Relaxed surfaces of InNi2Sn2Sb (R-3m)

Miller indices refer to the conventional cell with roughly a = 4.4 Å, c = 43.0 Å. A slab's termination, or an adsorbate's site, needn't be the most stable one. Unless it was free, the lattice is the bulk crystal's, which may come from another functional.

A (0001) slab (2 In, 4 Ni, 2 Sb and 4 Sn atoms), relaxed in r2SCAN:
12
Lattice="4.3841 0 0 -2.1921 3.7968 0 0 0 27.071" pbc="T T F"
Sn 0 0 7.19
Ni 0 2.531 8.309
Sb 2.192 1.266 9.084
In 0 2.531 10.955
Ni 2.192 1.266 11.783
Sn 0 0 12.629
Sn 2.192 1.266 14.442
Ni 0 0 15.288
In 0 2.531 16.116
Sb 0 0 17.987
Ni 0 2.531 18.762
Sn 2.192 1.266 19.881

A (0001) slab with H added as an adsorbate (1 H, 6 In, 12 Ni, 6 Sb and 12 Sn atoms), relaxed in r2SCAN with the first 18 atoms held:
37
Lattice="0 7.5936 0 -6.5762 3.7968 0 0 0 27.071" pbc="T T F"
Sn 0 0 5.94
Sn -2.192 3.797 5.94
Sn -4.384 7.594 5.94
Ni -4.384 2.531 7.059
Ni 0 2.531 7.059
Ni -2.192 6.328 7.059
Sb -2.192 1.266 7.834
Sb -4.384 5.062 7.834
Sb 0 5.062 7.834
In -4.384 2.531 9.705
In 0 2.531 9.705
In -2.192 6.328 9.705
Ni -2.192 1.266 10.533
Ni -4.384 5.062 10.533
Ni 0 5.062 10.533
Sn 0 0 11.379
Sn -2.192 3.797 11.379
Sn -4.384 7.594 11.379
Sn -2.197 1.268 13.193
Sn -4.384 5.056 13.193
Sn -6.571 8.862 13.193
Ni -6.573 3.795 14.034
Ni -2.195 3.795 14.034
Ni -4.384 7.597 14.034
In -4.384 2.531 14.897
In 0 2.531 14.855
In -2.192 6.327 14.855
Sb -2.204 3.789 16.726
Sb -4.384 7.606 16.726
Sb -6.565 11.383 16.726
Ni 0 2.53 17.489
Ni -2.192 6.327 17.489
Ni -4.385 10.124 17.605
Sn -0.04 5.039 18.661
Sn -4.384 5.107 18.662
Sn -2.152 8.835 18.661
H -4.387 2.538 19.111

A (0001) slab with CO added as an adsorbate (1 C, 6 In, 12 Ni, 1 O, 6 Sb and 12 Sn atoms), relaxed in r2SCAN with the first 18 atoms held:
38
Lattice="0 7.5936 0 -6.5762 3.7968 0 0 0 27.071" pbc="T T F"
Sn 0 0 5.94
Sn -2.192 3.797 5.94
Sn -4.384 7.594 5.94
Ni -4.384 2.531 7.059
Ni 0 2.531 7.059
Ni -2.192 6.328 7.059
Sb -2.192 1.266 7.834
Sb -4.384 5.062 7.834
Sb 0 5.062 7.834
In -4.384 2.531 9.705
In 0 2.531 9.705
In -2.192 6.328 9.705
Ni -2.192 1.266 10.533
Ni -4.384 5.062 10.533
Ni 0 5.062 10.533
Sn 0 0 11.379
Sn -2.192 3.797 11.379
Sn -4.384 7.594 11.379
Sn -2.178 1.259 13.187
Sn -4.381 5.074 13.187
Sn -0.007 5.056 13.187
Ni -6.556 3.787 14.039
Ni -2.205 3.787 14.039
Ni -4.381 7.612 14.039
In -4.38 2.53 14.873
In -6.572 6.327 14.86
In -2.188 6.327 14.86
Sb -6.508 3.759 16.715
Sb -2.246 3.76 16.715
Sb -4.378 7.663 16.715
Ni -6.569 6.327 17.489
Ni -2.185 6.326 17.489
Ni -4.376 2.53 17.838
Sn -1.957 1.132 18.67
Sn -0.219 4.931 18.671
Sn -4.377 5.322 18.67
C -4.371 2.528 19.597
O -4.368 2.528 20.754
